Relaxed surfaces of Ca2HfO4 (Pmc21)

Miller indices refer to the conventional cell with roughly a = 12.0 Å, b = 5.6 Å, c = 5.7 Å. A slab's termination, or an adsorbate's site, needn't be the most stable one. Unless it was free, the lattice is the bulk crystal's, which may come from another functional.

A (100) slab (8 Ca, 4 Hf and 16 O atoms), relaxed in r2SCAN with the first 10 atoms held:
28
Lattice="5.6139 0 0 0 5.7369 0 0 0 24.9846" pbc="T T F"
O 5.318 1.277 11.08
O 0.296 4.145 11.08
Hf 1.386 0.119 11.506
Hf 4.227 2.987 11.506
O 2.522 1.85 11.934
O 3.092 4.718 11.934
Ca 4.135 0.41 13.506
O 4.805 2.777 13.506
Ca 1.478 3.278 13.506
O 0.809 5.645 13.506
Ca 4.471 2.613 7.527
Ca 1.143 5.482 7.527
O 4.682 0.431 7.59
O 0.932 3.3 7.59
O 1.905 0.355 9.521
O 3.709 3.223 9.521
Ca 1.491 2.698 9.672
Ca 4.123 5.566 9.672
O 2.484 1.892 15.112
O 3.129 4.76 15.112
Hf 1.373 0.104 15.525
Hf 4.241 2.973 15.525
O 5.274 1.23 15.925
O 0.339 4.099 15.925
Ca 1.567 2.647 17.273
Ca 4.047 5.515 17.273
O 1.93 0.408 17.451
O 3.683 3.276 17.451

A (010) slab (16 Ca, 8 Hf and 32 O atoms), relaxed in r2SCAN:
56
Lattice="5.7369 0 0 0 11.9913 0 0 0 25.6553" pbc="T T F"
O 3.865 4.045 7.747
O 3.865 7.947 7.747
O 0.478 5.996 7.913
Ca 2.737 5.996 8.353
Ca 2.713 2.263 8.587
Hf 5.594 4.161 8.618
Hf 5.594 7.83 8.618
Ca 2.713 9.728 8.587
O 3.182 0 8.688
O 0.371 2.21 8.694
O 0.371 9.781 8.694
Ca 5.456 0 8.81
O 1.789 4.373 9.815
O 1.789 7.618 9.815
O 4.816 4.452 10.404
O 4.816 7.539 10.404
O 3.354 2.092 10.791
O 3.354 9.899 10.791
Ca 2.666 0 10.934
O 0.36 0 11.062
Ca 5.642 2.254 11.264
Ca 5.642 9.737 11.264
Hf 2.996 4.004 11.423
Ca 0.502 5.996 11.383
Hf 2.996 7.988 11.423
O 2.825 5.996 12.043
O 1.375 3.489 12.58
O 1.375 8.502 12.58
O 4.243 3.489 13.075
O 4.243 8.502 13.075
O 5.693 5.996 13.613
Hf 0.127 4.004 14.232
Hf 0.127 7.988 14.232
Ca 3.37 5.996 14.272
Ca 2.773 2.254 14.391
Ca 2.773 9.737 14.391
O 3.228 0 14.594
Ca 5.534 0 14.721
O 0.485 2.092 14.864
O 0.485 9.899 14.864
O 1.947 4.452 15.251
O 1.947 7.539 15.251
O 4.657 4.373 15.84
O 4.657 7.618 15.84
Ca 2.588 0 16.846
O 0.314 0 16.967
O 3.239 2.21 16.961
Hf 2.725 4.161 17.037
Hf 2.725 7.83 17.037
O 3.239 9.781 16.961
Ca 5.581 2.263 17.068
Ca 5.581 9.728 17.068
Ca 5.605 5.996 17.303
O 3.347 5.996 17.743
O 0.996 4.045 17.908
O 0.996 7.947 17.908

A (110) slab (24 Ca, 12 Hf and 48 O atoms), relaxed in r2SCAN:
84
Lattice="5.7369 0 0 0 13.2403 0 0 0 31.7929" pbc="T T F"
O 0.403 1.922 7.982
O 3.822 3.918 8
Ca 2.628 2.063 8.078
Hf 5.556 3.588 8.818
O 0.517 5.52 8.965
Ca 2.716 5.277 9.484
Ca 2.635 11.729 9.549
O 3.252 0.636 9.702
O 3.85 7.28 9.725
O 0.521 11.817 9.818
Ca 5.682 0.659 10.046
O 1.784 3.168 10.008
Hf 5.571 6.734 10.447
O 4.761 2.918 10.511
Hf 2.987 2.04 11.277
Ca 2.703 8.412 11.301
O 0.377 8.417 11.395
O 3.223 10.651 11.358
O 1.726 5.99 11.491
Ca 5.517 10.624 11.489
O 4.745 5.622 11.859
O 1.278 1.143 12.003
Ca 0.46 3.787 12.147
O 4.121 0.834 12.537
O 2.803 3.512 12.73
Ca 2.69 12.249 12.937
Hf 2.984 5.57 13.066
O 3.339 7.602 13.299
O 0.375 11.944 13.262
Ca 5.664 7.249 13.557
Hf 0.108 0.697 13.667
O 5.666 2.759 14.162
O 1.336 5.496 14.303
Ca 3.288 2.422 14.773
O 4.205 5.265 14.755
O 3.274 11.163 14.82
O 1.837 0.538 14.916
Ca 2.666 9.02 14.876
O 0.405 8.887 14.992
Ca 5.592 11.08 15.294
O 4.721 0.32 15.409
Hf 0.124 4.328 15.561
Hf 2.993 12.631 16.232
O 1.853 3.399 16.384
Ca 2.723 5.88 16.499
O 3.273 8.073 16.801
O 4.705 3.181 16.877
Ca 5.535 7.94 16.917
Ca 0.42 1.297 17.02
O 0.405 5.796 16.973
O 1.336 11.694 17.038
O 4.205 11.464 17.49
O 2.798 0.96 17.631
Hf 2.977 3.022 18.126
Ca 2.795 9.71 18.236
O 3.244 5.016 18.531
O 0.47 9.358 18.494
Hf 0.115 11.389 18.727
Ca 5.558 4.711 18.856
O 5.671 0.208 19.063
O 1.253 2.885 19.256
Ca 3.328 13.172 19.646
O 4.146 2.576 19.79
O 1.877 11.338 19.934
Ca 2.649 6.336 20.304
O 4.594 10.97 20.302
O 0.355 6.309 20.434
O 3.246 8.543 20.398
Hf 0.118 1.68 20.516
Ca 5.572 8.548 20.492
O 1.893 0.802 21.282
Hf 2.702 10.225 21.346
Ca 2.814 3.06 21.747
O 4.652 0.551 21.785
O 3.39 5.142 21.975
O 0.383 3.084 22.09
O 0.982 9.68 22.068
Ca 5.503 5.231 22.244
Ca 5.585 11.683 22.309
O 3.385 11.44 22.828
Hf 2.688 0.131 22.975
Ca 5.497 1.657 23.715
O 3.272 1.797 23.811
O 0.954 13.042 23.793

A (001) slab (16 Ca, 8 Hf and 32 O atoms), relaxed in r2SCAN with the first 24 atoms held:
56
Lattice="5.6139 0 0 0 11.9913 0 0 0 25.9211" pbc="T T F"
Ca 1.229 0 11.11
Ca 4.134 2.157 11.209
Ca 4.134 9.835 11.209
O 0.809 5.996 11.306
Hf 1.386 3.996 11.516
Hf 1.386 7.995 11.516
O 4.668 0 11.71
O 1.933 2.027 11.767
Ca 4.135 5.996 11.807
O 1.933 9.965 11.767
O 5.318 3.57 12.674
O 5.318 8.421 12.674
O 2.522 4.424 13.247
O 2.522 7.567 13.247
Ca 4.385 0 13.979
Ca 1.48 2.157 14.077
Ca 1.48 9.835 14.077
O 4.805 5.996 14.174
Hf 4.227 3.996 14.384
Hf 4.227 7.995 14.384
O 0.946 0 14.578
O 3.681 2.027 14.636
O 3.681 9.965 14.636
Ca 1.478 5.996 14.675
O 2.467 4.206 7.659
O 2.467 7.785 7.659
O 4.852 5.996 8.28
Ca 1.618 2.266 8.424
Ca 1.618 9.725 8.424
Ca 4.506 0 8.641
Hf 4.111 4.136 8.699
Hf 4.111 7.855 8.699
O 1.084 0 8.773
O 3.852 2.055 8.792
Ca 1.421 5.996 8.792
O 3.852 9.936 8.792
O 0.347 3.617 9.685
O 0.347 8.375 9.685
O 3.155 4.429 10.371
O 3.155 7.563 10.371
O 0.399 3.791 15.376
O 0.399 8.2 15.376
O 3.036 4.416 15.974
O 3.036 7.575 15.974
Ca 1.113 0 16.94
O 4.545 0 16.949
Ca 3.968 2.128 17.064
Ca 3.968 9.864 17.064
Hf 1.159 3.984 17.222
Hf 1.159 8.007 17.222
O 1.771 2.132 17.471
Ca 3.935 5.996 17.502
O 1.771 9.859 17.471
O 1.558 5.996 17.646
O 5.013 3.986 18.005
O 5.013 8.005 18.005
